Relaxed structures from a DFT study of CH3CH2OH adsorbed on Rh(111) precovered with 6.0 Cl per nm²

They can include metastable forms and reference structures, such as a clean host or a free molecule. Learned potentials proposed many of the starting structures, and made any amorphous part.

A slab (C2Cl6H6ORh64), relaxed in rev-vdW-DF2 with the first 32 atoms held:
79
Lattice="10.7803 0 0 -5.3901 9.336 0 0 0 25" pbc="T T F"
Rh 0 1.556 6
Rh 2.695 1.556 6
Rh 5.39 1.556 6
Rh 8.085 1.556 6
Rh -1.347 3.89 6
Rh 1.347 3.89 6
Rh 4.043 3.89 6
Rh 6.738 3.89 6
Rh -2.695 6.224 6
Rh 0 6.224 6
Rh 2.695 6.224 6
Rh 5.39 6.224 6
Rh -4.043 8.558 6
Rh -1.348 8.558 6
Rh 1.348 8.558 6
Rh 4.043 8.558 6
Rh 1.347 0.778 8.2
Rh 4.043 0.778 8.2
Rh 6.738 0.778 8.2
Rh 9.433 0.778 8.2
Rh 0 3.112 8.2
Rh 2.695 3.112 8.2
Rh 5.39 3.112 8.2
Rh 8.085 3.112 8.2
Rh -1.347 5.446 8.2
Rh 1.347 5.446 8.2
Rh 4.043 5.446 8.2
Rh 6.738 5.446 8.2
Rh -2.695 7.78 8.2
Rh 0 7.78 8.2
Rh 2.695 7.78 8.2
Rh 5.39 7.78 8.2
Rh -0.006 0.017 10.372
Rh 1.353 2.331 10.369
Rh 4.043 2.336 10.355
Rh 6.725 2.329 10.39
Rh 9.419 2.346 10.407
Rh 0.002 4.667 10.366
Rh 2.684 4.664 10.42
Rh 5.377 4.687 10.372
Rh 8.074 4.654 10.374
Rh -4.034 6.997 10.36
Rh -1.345 7.017 10.371
Rh 1.338 6.998 10.426
Rh 4.03 7.003 10.366
Rh -2.711 9.332 10.366
Rh 0.006 9.335 10.357
Rh 2.707 9.33 10.372
Rh 2.685 1.551 12.518
Rh 5.386 1.553 12.503
Rh -1.392 3.876 12.535
Rh -2.707 6.237 12.515
Rh 5.392 6.229 12.511
Rh -1.35 8.542 12.532
Rh -4.03 8.564 12.521
Rh 4.043 8.572 12.522
Rh 0.007 1.572 12.556
Rh 8.089 1.551 12.57
Rh 1.367 3.868 12.566
Rh 4.049 3.909 12.556
Rh 6.716 3.904 12.57
Rh 0.008 6.246 12.553
Rh 2.664 6.206 12.596
Rh 1.375 8.55 12.568
Cl 3.943 0.677 14.42
Cl -1.436 5.525 14.417
Cl 5.491 7.838 14.418
Cl 7.466 0.394 14.567
Cl 0.672 2.694 14.571
Cl 5.363 3.937 14.604
O 2.899 6.184 14.781
H 3.546 5.474 14.99
H 1.147 6.977 15.447
H 1.3 5.221 15.736
C 1.832 6.184 15.775
C 2.412 6.467 17.143
H 2.93 7.436 17.155
H 3.121 5.681 17.446
H 1.602 6.492 17.887

A slab (C2Cl6H6ORh64), relaxed in rev-vdW-DF2 with the first 32 atoms held:
79
Lattice="10.7803 0 0 -5.3901 9.336 0 0 0 25" pbc="T T F"
Rh 0 1.556 6
Rh 2.695 1.556 6
Rh 5.39 1.556 6
Rh 8.085 1.556 6
Rh -1.347 3.89 6
Rh 1.347 3.89 6
Rh 4.043 3.89 6
Rh 6.738 3.89 6
Rh -2.695 6.224 6
Rh 0 6.224 6
Rh 2.695 6.224 6
Rh 5.39 6.224 6
Rh -4.043 8.558 6
Rh -1.348 8.558 6
Rh 1.348 8.558 6
Rh 4.043 8.558 6
Rh 1.347 0.778 8.2
Rh 4.043 0.778 8.2
Rh 6.738 0.778 8.2
Rh 9.433 0.778 8.2
Rh 0 3.112 8.2
Rh 2.695 3.112 8.2
Rh 5.39 3.112 8.2
Rh 8.085 3.112 8.2
Rh -1.347 5.446 8.2
Rh 1.347 5.446 8.2
Rh 4.043 5.446 8.2
Rh 6.738 5.446 8.2
Rh -2.695 7.78 8.2
Rh 0 7.78 8.2
Rh 2.695 7.78 8.2
Rh 5.39 7.78 8.2
Rh -0.006 0.017 10.371
Rh 1.354 2.331 10.368
Rh 4.043 2.336 10.355
Rh 6.725 2.329 10.39
Rh 9.419 2.346 10.407
Rh 0.002 4.667 10.366
Rh 2.684 4.664 10.42
Rh 5.377 4.687 10.372
Rh 8.075 4.654 10.374
Rh -4.034 6.997 10.36
Rh -1.345 7.016 10.371
Rh 1.338 6.998 10.426
Rh 4.03 7.003 10.366
Rh -2.711 9.332 10.366
Rh 0.006 9.335 10.357
Rh 2.707 9.33 10.372
Rh 2.685 1.55 12.518
Rh 5.387 1.552 12.503
Rh -1.392 3.876 12.535
Rh -2.707 6.237 12.515
Rh 5.392 6.229 12.51
Rh -1.35 8.541 12.532
Rh -4.03 8.563 12.521
Rh 4.043 8.572 12.522
Rh 0.007 1.571 12.555
Rh 8.089 1.55 12.571
Rh 1.367 3.868 12.566
Rh 4.05 3.909 12.556
Rh 6.716 3.903 12.57
Rh 0.008 6.246 12.554
Rh 2.664 6.205 12.597
Rh 1.375 8.549 12.569
Cl 3.944 0.677 14.419
Cl -1.435 5.525 14.417
Cl 5.492 7.837 14.417
Cl 7.468 0.391 14.567
Cl 0.671 2.69 14.571
Cl 5.365 3.934 14.604
O 2.903 6.179 14.783
H 3.557 5.472 14.983
H 1.159 6.966 15.477
H 1.294 5.198 15.7
C 1.836 6.153 15.774
C 2.417 6.376 17.154
H 2.946 7.337 17.204
H 3.116 5.57 17.425
H 1.606 6.381 17.898

A slab (C2Cl6H6ORh64), relaxed in rev-vdW-DF2 with the first 32 atoms held:
79
Lattice="10.7803 0 0 -5.3901 9.336 0 0 0 25" pbc="T T F"
Rh 0 1.556 6
Rh 2.695 1.556 6
Rh 5.39 1.556 6
Rh 8.085 1.556 6
Rh -1.347 3.89 6
Rh 1.347 3.89 6
Rh 4.043 3.89 6
Rh 6.738 3.89 6
Rh -2.695 6.224 6
Rh 0 6.224 6
Rh 2.695 6.224 6
Rh 5.39 6.224 6
Rh -4.043 8.558 6
Rh -1.348 8.558 6
Rh 1.348 8.558 6
Rh 4.043 8.558 6
Rh 1.347 0.778 8.2
Rh 4.043 0.778 8.2
Rh 6.738 0.778 8.2
Rh 9.433 0.778 8.2
Rh 0 3.112 8.2
Rh 2.695 3.112 8.2
Rh 5.39 3.112 8.2
Rh 8.085 3.112 8.2
Rh -1.347 5.446 8.2
Rh 1.347 5.446 8.2
Rh 4.043 5.446 8.2
Rh 6.738 5.446 8.2
Rh -2.695 7.78 8.2
Rh 0 7.78 8.2
Rh 2.695 7.78 8.2
Rh 5.39 7.78 8.2
Rh 5.384 0.015 10.369
Rh -1.347 2.336 10.355
Rh 1.334 2.33 10.387
Rh 4.03 2.347 10.402
Rh 6.744 2.33 10.367
Rh -0.014 4.688 10.373
Rh 2.684 4.654 10.373
Rh 5.393 4.667 10.366
Rh 8.074 4.666 10.426
Rh -1.361 7.003 10.366
Rh 1.356 6.996 10.359
Rh 4.046 7.016 10.372
Rh 6.73 6.998 10.433
Rh -5.384 9.335 10.358
Rh -2.683 9.33 10.371
Rh 2.68 9.332 10.366
Rh 8.075 1.55 12.517
Rh -0.004 1.554 12.503
Rh 5.394 1.566 12.544
Rh 3.999 3.875 12.533
Rh -0.001 6.229 12.51
Rh 2.683 6.237 12.516
Rh 4.041 8.541 12.533
Rh -1.35 8.57 12.522
Rh 1.36 8.562 12.519
Rh 2.699 1.558 12.558
Rh -1.342 3.91 12.559
Rh 1.324 3.906 12.568
Rh 6.756 3.863 12.568
Rh -2.735 6.206 12.616
Rh 5.399 6.245 12.558
Rh -4.013 8.552 12.573
Cl 9.332 0.674 14.422
Cl 3.958 5.511 14.415
Cl 0.096 7.839 14.417
Cl 2.082 0.453 14.55
Cl 6.043 2.64 14.564
Cl -0.015 3.934 14.606
O -2.457 6.159 14.842
H -1.674 5.568 14.912
H 6.681 5.005 15.447
H 6.042 7.44 15.552
C 7.36 5.757 15.872
C 6.61 6.968 16.367
H -2.839 5.284 16.679
H -3.486 7.713 16.796
H 5.893 6.657 17.141

A slab (C2Cl6H6ORh64), relaxed in rev-vdW-DF2 with the first 32 atoms held:
79
Lattice="10.7803 0 0 -5.3901 9.336 0 0 0 25" pbc="T T F"
Rh 0 1.556 6
Rh 2.695 1.556 6
Rh 5.39 1.556 6
Rh 8.085 1.556 6
Rh -1.347 3.89 6
Rh 1.347 3.89 6
Rh 4.043 3.89 6
Rh 6.738 3.89 6
Rh -2.695 6.224 6
Rh 0 6.224 6
Rh 2.695 6.224 6
Rh 5.39 6.224 6
Rh -4.043 8.558 6
Rh -1.348 8.558 6
Rh 1.348 8.558 6
Rh 4.043 8.558 6
Rh 1.347 0.778 8.2
Rh 4.043 0.778 8.2
Rh 6.738 0.778 8.2
Rh 9.433 0.778 8.2
Rh 0 3.112 8.2
Rh 2.695 3.112 8.2
Rh 5.39 3.112 8.2
Rh 8.085 3.112 8.2
Rh -1.347 5.446 8.2
Rh 1.347 5.446 8.2
Rh 4.043 5.446 8.2
Rh 6.738 5.446 8.2
Rh -2.695 7.78 8.2
Rh 0 7.78 8.2
Rh 2.695 7.78 8.2
Rh 5.39 7.78 8.2
Rh 0.002 -0.001 10.344
Rh 2.713 0.004 10.393
Rh 5.388 0.015 10.373
Rh 8.074 0.001 10.367
Rh 1.328 2.328 10.372
Rh 4.044 2.34 10.359
Rh 6.752 2.335 10.373
Rh -1.352 2.35 10.367
Rh -2.7 4.675 10.432
Rh 0.001 4.678 10.409
Rh 2.693 4.667 10.358
Rh 5.387 4.66 10.39
Rh -1.36 6.997 10.375
Rh 1.35 6.999 10.371
Rh 4.04 7.015 10.367
Rh 6.728 6.985 10.392
Rh 0.012 1.543 12.526
Rh 2.683 1.52 12.549
Rh 8.083 1.56 12.522
Rh 1.326 3.895 12.539
Rh 4.035 3.884 12.506
Rh 0.011 6.211 12.539
Rh 2.699 6.241 12.541
Rh -4.022 8.559 12.507
Rh -1.368 8.589 12.544
Rh 1.357 8.571 12.525
Rh 4.051 8.551 12.509
Rh 5.409 1.565 12.558
Rh -1.326 3.904 12.594
Rh 6.745 3.885 12.57
Rh -2.737 6.238 12.609
Rh 5.378 6.248 12.568
Cl 9.445 0.699 14.402
Cl 2.565 2.995 14.418
Cl 0.055 7.838 14.395
Cl 3.994 6.199 14.544
Cl 6.106 2.723 14.562
O -2.58 6.349 14.775
H -4.296 8.405 14.847
Cl -0.963 3.934 14.916
H -2.074 5.511 14.996
H 6.337 6.009 15.669
C -3.546 6.627 15.822
C -3.867 8.101 15.825
H -2.971 8.71 16.006
H -4.625 8.328 16.588
H -3.071 6.325 16.77
